Relaxed point defects in CaGa2O4 (Pnma)

Each is one defect in a periodic cell, named by the atoms that it adds and removes. Nearby atoms may have rearranged, and its site needn't be the most stable one. Unless it was free, the lattice is the bulk crystal's, which may come from another functional.

N in place of one O atom (Ca16Ga32NO63, charge -1), loosely relaxed in r2SCAN:
112
Lattice="-9.1143 -5.9678 0 9.1143 -5.9678 0 0 -5.9678 10.5643" pbc="T T T"
O 1.067 -9.704 0.24
O -8.047 -6.709 0.24
O 1.058 -6.755 0.258
O 1.056 -3.691 0.258
O 3.81 -9.705 0.765
O -5.305 -6.71 0.764
O 3.821 -6.727 0.788
O 3.821 -3.721 0.787
Ga -0.755 -9.701 1.101
Ga -0.744 -6.715 1.09
Ga 8.359 -6.713 1.1
Ga -0.747 -3.732 1.091
Ga -3.974 -8.215 1.164
Ga 5.141 -8.202 1.166
Ga -3.972 -5.225 1.17
Ga 5.146 -5.225 1.175
Ca 2.21 -11.191 1.636
Ca -6.9 -8.202 1.637
Ca 2.215 -8.211 1.637
Ca 2.212 -5.223 1.592
O -2.692 -9.699 1.715
O -2.695 -6.716 1.693
O 6.423 -6.716 1.715
O -2.697 -3.732 1.693
O -0.239 -11.191 2.294
O -0.248 -8.211 2.294
O -0.24 -5.223 2.286
O -0.248 -2.235 2.294
O -4.795 -8.202 2.996
O 4.32 -8.213 2.997
O -4.799 -5.223 2.989
O 4.32 -5.223 2.999
O 1.862 -12.682 3.582
Ca -2.342 -11.191 3.648
O 1.863 -9.699 3.582
Ca -2.344 -8.207 3.639
Ca 6.771 -8.208 3.639
O 1.866 -6.715 3.576
Ca -2.342 -5.223 3.638
O 1.865 -3.732 3.576
Ga 0.589 -11.19 4.111
Ga -8.526 -8.208 4.103
Ga 0.588 -8.205 4.103
Ga 0.593 -5.224 4.096
Ga -5.306 -9.698 4.178
Ga 3.81 -9.702 4.184
Ga -5.304 -6.714 4.184
Ga 3.809 -6.717 4.178
O -0.744 -12.684 4.519
O -0.744 -9.698 4.521
O -0.744 -6.713 4.514
O -0.744 -3.734 4.514
O -3.482 -9.699 5.043
O 5.635 -9.701 5.031
O -3.48 -6.713 5.032
O 5.632 -6.716 5.043
O -5.628 -11.191 5.514
O 3.489 -11.192 5.508
O -5.624 -8.209 5.512
O 3.49 -8.206 5.512
O 0.747 -14.18 6.042
O 0.747 -8.201 6.042
O 0.751 -5.224 6.041
O 0.741 -11.191 6.05
Ga -3.804 -11.191 6.38
Ga 5.308 -11.19 6.385
Ga -3.799 -8.205 6.378
Ga 5.315 -8.209 6.378
Ga -0.586 -12.687 6.465
Ga -0.587 -9.697 6.466
Ga 8.526 -9.701 6.46
Ga -0.588 -6.716 6.461
Ca 2.351 -12.676 6.94
Ca -6.77 -9.694 6.92
Ca 2.35 -9.707 6.939
Ca 2.345 -6.721 6.92
O -1.861 -14.176 6.967
O -1.867 -11.191 6.976
O -1.861 -8.207 6.969
O -1.854 -5.224 6.969
O -4.313 -12.68 7.561
O 4.837 -12.694 7.554
O -4.312 -9.702 7.561
O 4.838 -9.688 7.555
O 0.231 -15.674 8.277
O 0.195 -12.709 8.279
O 0.195 -9.674 8.281
O 0.232 -6.708 8.278
N 2.689 -11.191 8.849
O 2.675 -14.219 8.855
Ca -2.206 -12.685 8.93
O -6.422 -11.191 8.861
Ca -2.207 -9.698 8.931
Ca 6.878 -9.7 8.927
O 2.676 -8.164 8.855
Ca -2.235 -6.714 8.927
Ga -5.149 -12.691 9.379
Ga 3.907 -12.624 9.377
Ga 0.829 -11.191 9.428
Ga 3.903 -9.754 9.376
Ga -5.15 -9.689 9.38
Ga 0.745 -14.179 9.463
Ga -8.368 -11.191 9.465
Ga 0.744 -8.203 9.464
O -3.833 -14.179 9.79
O -3.812 -11.192 9.793
O 5.346 -11.192 9.824
O -3.832 -8.203 9.791
O -1.087 -14.189 10.336
O -1.045 -11.191 10.321
O 8.045 -11.191 10.336
O -1.088 -8.194 10.336

N in place of one O atom (Ca16Ga32NO63, charge +1), loosely relaxed in r2SCAN:
112
Lattice="-9.1143 -5.9678 0 9.1143 -5.9678 0 0 -5.9678 10.5643" pbc="T T T"
O 1.046 -9.695 0.226
O -8.068 -6.714 0.226
O 1.047 -6.712 0.208
O 1.047 -3.729 0.207
O 3.808 -9.688 0.764
O -5.306 -6.722 0.764
O 3.807 -6.708 0.792
O 3.806 -3.734 0.792
Ga -0.768 -9.693 1.097
Ga -0.77 -6.712 1.102
Ga 8.345 -6.716 1.096
Ga -0.77 -3.729 1.102
Ga -3.978 -8.203 1.193
Ga 5.136 -8.208 1.193
Ga -3.975 -5.222 1.185
Ga 5.148 -5.22 1.204
Ca 2.226 -11.188 1.571
Ca -6.916 -8.213 1.605
Ca 2.198 -8.196 1.606
Ca 2.199 -5.221 1.635
O -2.7 -9.694 1.714
O -2.701 -6.714 1.7
O 6.413 -6.716 1.714
O -2.702 -3.729 1.7
O -0.28 -11.189 2.276
O -0.288 -8.205 2.3
O -0.254 -5.221 2.278
O -0.288 -2.236 2.299
O -4.792 -8.204 3.013
O 4.322 -8.207 3.014
O -4.797 -5.221 2.974
O 4.324 -5.222 3.015
O 1.831 -9.641 3.429
O -7.282 -6.767 3.428
O 1.845 -6.705 3.578
O 1.845 -3.739 3.577
Ca -2.327 -11.19 3.667
Ca -2.364 -8.198 3.653
Ca 6.75 -8.213 3.653
Ca -2.394 -5.222 3.652
Ga 0.644 -11.189 3.985
Ga -8.514 -8.211 4.091
Ga 0.599 -8.199 4.094
Ga 0.565 -5.221 4.084
Ga -5.315 -9.701 4.18
Ga 3.72 -9.697 4.155
Ga -5.393 -6.713 4.153
Ga 3.8 -6.711 4.181
O -0.781 -6.718 4.521
O -0.78 -3.725 4.519
O -0.652 -12.6 4.603
O -0.653 -9.78 4.603
O 5.535 -9.753 5.087
O -3.459 -9.692 5.063
O -3.579 -6.661 5.087
O 5.656 -6.722 5.065
N 3.142 -11.19 5.411
O -5.62 -11.19 5.52
O -5.653 -8.249 5.517
O 3.461 -8.163 5.519
O 1.619 -11.19 5.659
O 0.729 -14.194 6.046
O 0.729 -8.183 6.048
O 0.732 -5.221 6.032
Ga -3.807 -11.19 6.377
Ga 5.321 -11.191 6.448
Ga -3.85 -8.202 6.379
Ga 5.264 -8.214 6.381
Ga -0.677 -12.813 6.492
Ga 8.522 -9.726 6.455
Ga -0.674 -9.566 6.491
Ga -0.594 -6.684 6.457
Ca -6.782 -9.721 6.918
Ca 2.332 -6.69 6.919
O -1.902 -14.213 6.991
Ca 2.394 -12.773 7.018
O -1.775 -11.189 6.95
Ca 2.394 -9.607 7.019
O -1.902 -8.167 6.99
O -1.868 -5.221 7.001
O -4.304 -12.678 7.575
O 4.773 -12.68 7.589
O -4.304 -9.704 7.575
O 4.773 -9.703 7.59
O 0.256 -12.655 8.204
O 0.255 -9.723 8.204
O 0.228 -15.663 8.269
O 0.229 -6.714 8.27
O 2.688 -14.187 8.898
O -6.43 -11.189 8.87
O 2.69 -11.191 8.9
Ca 6.889 -9.699 8.943
O 2.688 -8.193 8.899
Ca -2.225 -6.712 8.942
Ca -2.246 -12.68 8.956
Ca -2.246 -9.699 8.955
Ga -5.157 -12.681 9.394
Ga 3.968 -12.676 9.431
Ga -5.157 -9.697 9.394
Ga 3.968 -9.704 9.431
Ga 0.737 -14.179 9.461
Ga -8.385 -11.188 9.463
Ga 0.739 -11.19 9.458
Ga 0.736 -8.199 9.461
O -3.822 -14.181 9.81
O -3.825 -11.189 9.806
O 5.297 -11.19 9.82
O -3.822 -8.198 9.81
O -1.08 -14.163 10.314
O -1.081 -11.189 10.311
O 8.026 -11.188 10.327
O -1.08 -8.215 10.314

N in place of one O atom (Ca16Ga32NO63, charge +3, atomic moments summing to 1.5 μB), loosely relaxed in r2SCAN:
112
Lattice="-9.1143 -5.9678 0 9.1143 -5.9678 0 0 -5.9678 10.5643" pbc="T T T"
O 1.053 -9.697 0.232
O -8.061 -6.716 0.23
O 1.053 -6.714 0.206
O 1.053 -3.73 0.204
O 3.837 -9.695 0.785
O -5.278 -6.718 0.784
O 3.82 -6.705 0.785
O 3.82 -3.741 0.785
Ga -0.768 -9.689 1.084
Ga -0.756 -6.712 1.113
Ga 8.347 -6.725 1.082
Ga -0.755 -3.731 1.112
Ga -3.951 -8.218 1.166
Ga 5.165 -8.196 1.167
Ga -3.955 -5.223 1.176
Ga 5.157 -5.223 1.198
Ca 2.237 -11.19 1.548
Ca -6.911 -8.218 1.594
Ca 2.204 -8.195 1.597
Ca 2.208 -5.223 1.628
O -2.686 -9.697 1.703
O -2.701 -6.71 1.715
O 6.429 -6.716 1.703
O -2.7 -3.735 1.714
O -0.292 -11.19 2.247
O -0.262 -8.218 2.313
O -0.241 -5.222 2.29
O -0.261 -2.226 2.313
O -4.763 -8.258 2.981
O 4.353 -8.156 2.982
O -4.852 -5.222 3.046
O 4.336 -5.224 3.011
O 1.875 -9.679 3.486
O -7.238 -6.734 3.485
Ca -2.332 -8.208 3.644
Ca 6.784 -8.205 3.645
O 1.864 -6.71 3.585
Ca -2.354 -5.222 3.637
O 1.864 -3.735 3.583
Ca -2.357 -11.191 3.666
Ga 0.58 -11.19 3.895
Ga 3.805 -9.59 4.055
Ga -8.491 -8.224 4.102
Ga 0.621 -8.188 4.102
Ga -5.309 -6.822 4.053
Ga 0.584 -5.223 4.086
Ga -5.311 -9.725 4.175
Ga 3.805 -6.69 4.177
O -0.768 -6.725 4.535
O -0.768 -3.721 4.534
O -0.619 -12.575 4.615
O -0.62 -9.806 4.615
O 5.511 -9.777 5.067
O -3.464 -9.678 5.064
O 5.651 -6.737 5.065
O -3.604 -6.637 5.067
N 2.954 -11.191 5.435
O -5.618 -11.191 5.512
O -5.665 -8.194 5.489
O 3.45 -8.22 5.491
O 1.687 -11.191 5.694
O 0.748 -5.222 6.034
O 0.738 -14.18 6.054
O 0.737 -8.201 6.055
Ga -3.808 -11.191 6.385
Ga -3.86 -8.2 6.379
Ga 5.256 -8.216 6.381
Ga -0.715 -12.82 6.499
Ga 5.448 -11.191 6.457
Ga 8.552 -9.722 6.464
Ga -0.716 -9.56 6.499
Ga -0.562 -6.69 6.465
O -1.798 -11.19 6.946
Ca -6.764 -9.738 6.92
Ca 2.35 -6.676 6.92
O -1.916 -14.229 6.975
O -1.917 -8.152 6.975
O -1.837 -5.223 7.007
Ca 2.352 -12.865 7.144
Ca 2.352 -9.517 7.144
O 4.74 -12.648 7.546
O 4.74 -9.735 7.547
O -4.326 -12.686 7.565
O -4.326 -9.696 7.565
O 0.241 -12.653 8.2
O 0.241 -9.729 8.199
O 0.242 -15.658 8.27
O 0.241 -6.723 8.27
O 2.693 -14.199 8.936
O -6.428 -11.191 8.881
O 2.678 -11.192 8.886
Ca 6.911 -9.695 8.948
O 2.693 -8.183 8.936
Ca -2.203 -6.719 8.948
Ca -2.238 -12.677 8.959
Ca -2.238 -9.705 8.958
Ga -5.152 -12.675 9.4
Ga 3.989 -12.666 9.436
Ga -5.153 -9.704 9.401
Ga 3.988 -9.717 9.437
Ga 0.727 -14.19 9.487
Ga -8.381 -11.191 9.462
Ga 0.725 -11.191 9.473
Ga 0.728 -8.191 9.484
O -3.819 -14.187 9.79
O -3.822 -11.191 9.797
O 5.308 -11.191 9.803
O -3.818 -8.195 9.79
O -1.084 -14.16 10.328
O -1.084 -11.19 10.33
O 8.033 -11.191 10.318
O -1.083 -8.221 10.327

N in place of one O atom (Ca16Ga32NO63, charge +2, atomic moments summing to 0.7 μB), loosely relaxed in r2SCAN:
112
Lattice="-9.1143 -5.9678 0 9.1143 -5.9678 0 0 -5.9678 10.5643" pbc="T T T"
O 1.056 -9.693 0.226
O -8.058 -6.718 0.227
O 1.053 -6.71 0.209
O 1.053 -3.732 0.209
O 3.829 -9.695 0.78
O -5.285 -6.716 0.78
O 3.825 -6.704 0.79
O 3.823 -3.739 0.79
Ga -0.758 -9.691 1.095
Ga -0.759 -6.71 1.11
Ga 8.355 -6.721 1.093
Ga -0.759 -3.732 1.11
Ga -3.954 -8.212 1.18
Ga 5.161 -8.201 1.182
Ga -3.967 -5.222 1.186
Ga 5.161 -5.221 1.202
Ca 2.228 -11.19 1.563
Ca -6.904 -8.222 1.592
Ca 2.21 -8.189 1.592
Ca 2.211 -5.221 1.633
O -2.683 -9.695 1.708
O -2.701 -6.708 1.715
O 6.43 -6.715 1.708
O -2.701 -3.737 1.716
O -0.266 -11.19 2.266
O -0.27 -8.206 2.303
O -0.246 -5.221 2.288
O -0.27 -2.236 2.303
O -4.758 -8.241 2.995
O 4.356 -8.173 2.996
O -4.845 -5.223 3.035
O 4.336 -5.224 3.014
O 1.881 -9.633 3.441
O -7.233 -6.779 3.441
O 1.859 -6.705 3.582
Ca -2.366 -5.223 3.643
O 1.859 -3.739 3.582
Ca -2.34 -11.191 3.667
Ca -2.343 -8.205 3.654
Ca 6.772 -8.208 3.655
Ga 0.616 -11.19 3.945
Ga 3.761 -9.625 4.086
Ga -8.499 -8.215 4.091
Ga 0.615 -8.198 4.091
Ga -5.352 -6.789 4.084
Ga 0.581 -5.222 4.09
Ga -5.31 -9.715 4.177
Ga 3.804 -6.699 4.179
O -0.77 -6.719 4.533
O -0.771 -3.727 4.533
O -0.663 -12.617 4.59
O -0.663 -9.764 4.589
O 5.498 -9.784 5.08
O -3.471 -9.683 5.067
O 5.644 -6.732 5.07
O -3.617 -6.632 5.08
O -5.618 -11.191 5.518
O 2.952 -11.19 5.465
O -5.659 -8.201 5.499
O 3.456 -8.213 5.501
N 1.555 -11.191 5.636
O 0.741 -14.174 6.049
O 0.742 -8.206 6.049
O 0.748 -5.223 6.037
Ga -3.806 -11.19 6.382
Ga -3.857 -8.196 6.381
Ga 5.258 -8.22 6.383
Ga -0.688 -12.816 6.487
Ga 5.432 -11.193 6.467
Ga 8.548 -9.72 6.463
Ga -0.686 -9.565 6.486
Ga -0.566 -6.694 6.463
O -1.779 -11.19 6.941
Ca -6.766 -9.722 6.918
Ca 2.349 -6.691 6.918
O -1.907 -14.228 6.982
O -1.907 -8.155 6.981
O -1.836 -5.223 7.015
Ca 2.381 -12.798 7.098
Ca 2.381 -9.584 7.098
O -4.313 -12.685 7.571
O 4.761 -12.654 7.567
O -4.313 -9.697 7.571
O 4.761 -9.73 7.568
O 0.244 -12.661 8.213
O 0.243 -9.719 8.213
O 0.244 -15.658 8.27
O 0.244 -6.721 8.27
O 2.701 -14.187 8.916
O -6.422 -11.19 8.875
O 2.693 -11.191 8.903
O 2.7 -8.194 8.917
Ca -2.236 -12.68 8.955
Ca -2.236 -9.7 8.955
Ca 6.912 -9.695 8.955
Ca -2.202 -6.718 8.955
Ga -5.148 -12.677 9.401
Ga 3.99 -12.671 9.439
Ga -5.148 -9.701 9.401
Ga 3.989 -9.71 9.439
Ga 0.737 -14.18 9.473
Ga -8.373 -11.19 9.462
Ga 0.734 -11.19 9.469
Ga 0.736 -8.199 9.473
O -3.813 -14.182 9.801
O -3.817 -11.19 9.801
O 5.315 -11.19 9.812
O -3.812 -8.198 9.801
O -1.077 -14.161 10.325
O -1.08 -11.189 10.323
O 8.042 -11.189 10.325
O -1.078 -8.218 10.325

N in place of one O atom (Ca16Ga32NO63, atomic moments summing to 0.7 μB), loosely relaxed in r2SCAN:
112
Lattice="-9.1143 -5.9678 0 9.1143 -5.9678 0 0 -5.9678 10.5643" pbc="T T T"
O 1.061 -9.696 0.23
O -8.054 -6.714 0.23
O 1.063 -6.712 0.23
O 1.063 -3.73 0.231
O 3.803 -9.69 0.754
O -5.311 -6.721 0.755
O 3.805 -6.713 0.774
O 3.805 -3.729 0.774
Ga -0.76 -9.696 1.099
Ga -0.762 -6.711 1.096
Ga 8.353 -6.714 1.099
Ga -0.763 -3.731 1.096
Ga -3.976 -8.203 1.178
Ga 5.137 -8.21 1.178
Ga -3.971 -5.223 1.166
Ga 5.139 -5.222 1.187
Ca 2.211 -11.189 1.618
Ca -6.914 -8.207 1.63
Ca 2.2 -8.203 1.631
Ca 2.202 -5.221 1.641
O -2.704 -9.697 1.703
O -2.699 -6.718 1.695
O 6.41 -6.715 1.703
O -2.7 -3.725 1.694
O -0.26 -11.189 2.279
O -0.261 -8.2 2.281
O -0.252 -5.221 2.283
O -0.261 -2.242 2.281
O -4.804 -8.204 3
O 4.31 -8.207 3
O -4.782 -5.221 2.951
O 4.308 -5.222 3.001
O 1.831 -12.692 3.533
O 1.83 -9.686 3.533
Ca -2.347 -11.19 3.648
Ca -2.357 -8.203 3.648
Ca 6.757 -8.209 3.648
O 1.85 -6.712 3.581
Ca -2.368 -5.221 3.64
O 1.85 -3.73 3.58
Ga 0.582 -11.19 4.084
Ga -8.538 -8.207 4.093
Ga 0.575 -8.204 4.093
Ga 0.572 -5.221 4.098
Ga -5.317 -9.699 4.187
Ga 3.768 -9.696 4.163
Ga -5.345 -6.714 4.162
Ga 3.798 -6.712 4.188
O -0.749 -12.679 4.517
O -0.749 -9.701 4.517
O -0.762 -6.713 4.516
O -0.762 -3.73 4.516
O -3.485 -9.697 5.048
O 5.63 -6.715 5.048
O 5.609 -9.721 5.073
O -3.504 -6.691 5.072
N 3.444 -11.19 5.438
O -5.634 -11.189 5.521
O -5.634 -8.231 5.52
O 3.48 -8.18 5.521
O 0.742 -14.177 6.038
O 0.803 -11.191 6.023
O 0.741 -8.202 6.038
O 0.733 -5.222 6.042
Ga -3.806 -11.189 6.376
Ga 5.325 -11.19 6.436
Ga -3.816 -8.208 6.382
Ga 5.298 -8.203 6.383
Ga -0.578 -12.687 6.453
Ga -0.577 -9.696 6.452
Ga 8.519 -9.696 6.458
Ga -0.596 -6.716 6.458
Ca 2.353 -12.711 6.948
Ca -6.78 -9.704 6.917
Ca 2.352 -9.669 6.948
Ca 2.335 -6.707 6.917
O -1.866 -14.175 6.978
O -1.843 -11.19 6.97
O -1.865 -8.205 6.978
O -1.861 -5.222 7.002
O -4.311 -12.677 7.569
O 4.798 -12.69 7.587
O -4.312 -9.702 7.569
O 4.798 -9.69 7.587
O 0.237 -15.664 8.274
O 0.241 -12.68 8.27
O 0.24 -9.699 8.27
O 0.237 -6.715 8.274
O 2.692 -14.176 8.87
Ca -2.217 -12.682 8.919
O -6.425 -11.19 8.863
O 2.694 -11.188 8.875
Ca -2.218 -9.697 8.92
Ca 6.898 -9.694 8.934
O 2.691 -8.203 8.87
Ca -2.217 -6.716 8.934
Ga -5.148 -12.681 9.382
Ga 3.966 -12.68 9.402
Ga -5.148 -9.696 9.382
Ga 3.967 -9.695 9.402
Ga 0.744 -14.174 9.463
Ga -8.373 -11.19 9.462
Ga 0.746 -11.19 9.463
Ga 0.743 -8.205 9.463
O -3.815 -14.174 9.802
O -3.816 -11.19 9.795
O 5.298 -11.188 9.808
O -3.816 -8.204 9.801
O -1.077 -14.171 10.324
O -1.079 -11.189 10.322
O 8.034 -11.189 10.327
O -1.078 -8.207 10.325

Ag in place of one Ca atom (AgCa15Ga32O64, charge +1), loosely relaxed in r2SCAN:
112
Lattice="-9.1143 -5.9678 0 9.1143 -5.9678 0 0 -5.9678 10.5643" pbc="T T T"
O 1.083 -6.732 0.229
O 1.082 -3.71 0.228
O 1.065 -9.75 0.273
O -8.049 -6.659 0.271
O 3.756 -9.743 0.741
O -5.359 -6.668 0.74
O 3.8 -6.731 0.772
O 3.8 -3.714 0.772
Ag -6.768 -5.221 0.9
Ga -0.774 -9.715 1.141
Ga -0.729 -6.721 1.108
Ga 8.342 -6.696 1.139
Ga -0.73 -3.723 1.107
Ga -3.945 -8.261 1.208
Ga 5.17 -8.152 1.206
Ga -3.898 -5.222 1.203
Ga 5.128 -5.223 1.19
Ca 2.208 -5.221 1.646
O -2.7 -9.707 1.7
Ca 2.195 -8.257 1.714
Ca -6.919 -8.154 1.713
O -2.696 -6.738 1.669
O 6.415 -6.705 1.699
O -2.696 -3.706 1.669
O -0.318 -11.19 2.303
O -0.236 -8.21 2.287
O -0.239 -5.221 2.284
O -0.236 -2.233 2.286
O -4.79 -8.195 2.978
O 4.325 -8.216 2.977
O -4.696 -5.221 2.999
O 4.313 -5.222 2.992
O 1.873 -12.712 3.64
O 1.872 -9.667 3.641
O 1.865 -6.709 3.595
O 1.865 -3.733 3.594
Ca -2.318 -11.19 3.667
Ca -2.333 -8.203 3.666
Ca 6.781 -8.209 3.664
Ca -2.338 -5.222 3.668
Ga 0.669 -11.19 4.019
Ga -8.522 -8.197 4.126
Ga 0.593 -8.212 4.127
Ga 0.594 -5.22 4.112
Ga -5.302 -9.696 4.181
Ga 3.807 -9.718 4.154
Ga -5.306 -6.693 4.155
Ga 3.812 -6.716 4.18
O -0.741 -12.696 4.508
O -0.74 -9.683 4.509
O -0.738 -6.711 4.516
O -0.739 -3.732 4.516
O -3.481 -9.699 5.044
O 5.633 -6.714 5.043
O 5.638 -9.696 5.064
O -3.476 -6.716 5.065
O -5.622 -11.19 5.514
O 3.501 -11.189 5.506
O -5.616 -8.207 5.506
O 3.498 -8.203 5.506
O 0.746 -11.189 6.016
O 0.738 -14.181 6.066
O 0.738 -8.197 6.067
O 0.732 -5.221 6.067
Ga -0.582 -12.667 6.432
Ga -3.796 -11.191 6.366
Ga 5.302 -11.189 6.389
Ga -0.582 -9.712 6.433
Ga -3.804 -8.2 6.373
Ga 5.31 -8.212 6.372
Ga 8.509 -9.688 6.453
Ga -0.604 -6.724 6.452
Ca 2.344 -12.677 6.879
Ca -6.772 -9.694 6.883
Ca 2.345 -9.702 6.879
Ca 2.342 -6.717 6.883
O -1.865 -14.171 6.987
O -1.861 -11.19 6.978
O -1.864 -8.207 6.988
O -1.861 -5.222 7.004
O -4.3 -12.682 7.561
O 4.792 -12.688 7.59
O -4.3 -9.7 7.561
O 4.792 -9.691 7.59
O 0.235 -15.636 8.283
O 0.235 -12.664 8.269
O 0.236 -9.715 8.269
O 0.235 -6.742 8.282
O -6.437 -11.191 8.831
O 2.687 -14.185 8.864
Ca -2.189 -12.682 8.92
O 2.683 -11.19 8.865
Ca -2.189 -9.699 8.92
Ca 6.873 -9.692 8.926
O 2.687 -8.196 8.863
Ca -2.242 -6.721 8.927
Ga -5.118 -12.688 9.322
Ga -8.471 -11.189 9.346
Ga -5.118 -9.693 9.322
Ga 0.759 -14.125 9.426
Ga 3.941 -12.677 9.394
Ga 3.941 -9.703 9.394
Ga 0.76 -8.251 9.425
Ga 0.755 -11.19 9.463
O -3.831 -14.138 9.842
O -3.823 -11.191 9.811
O 5.285 -11.19 9.816
O -3.832 -8.242 9.839
O -1.03 -14.212 10.334
O -1.064 -11.191 10.336
O 8.034 -11.19 10.315
O -1.029 -8.168 10.333
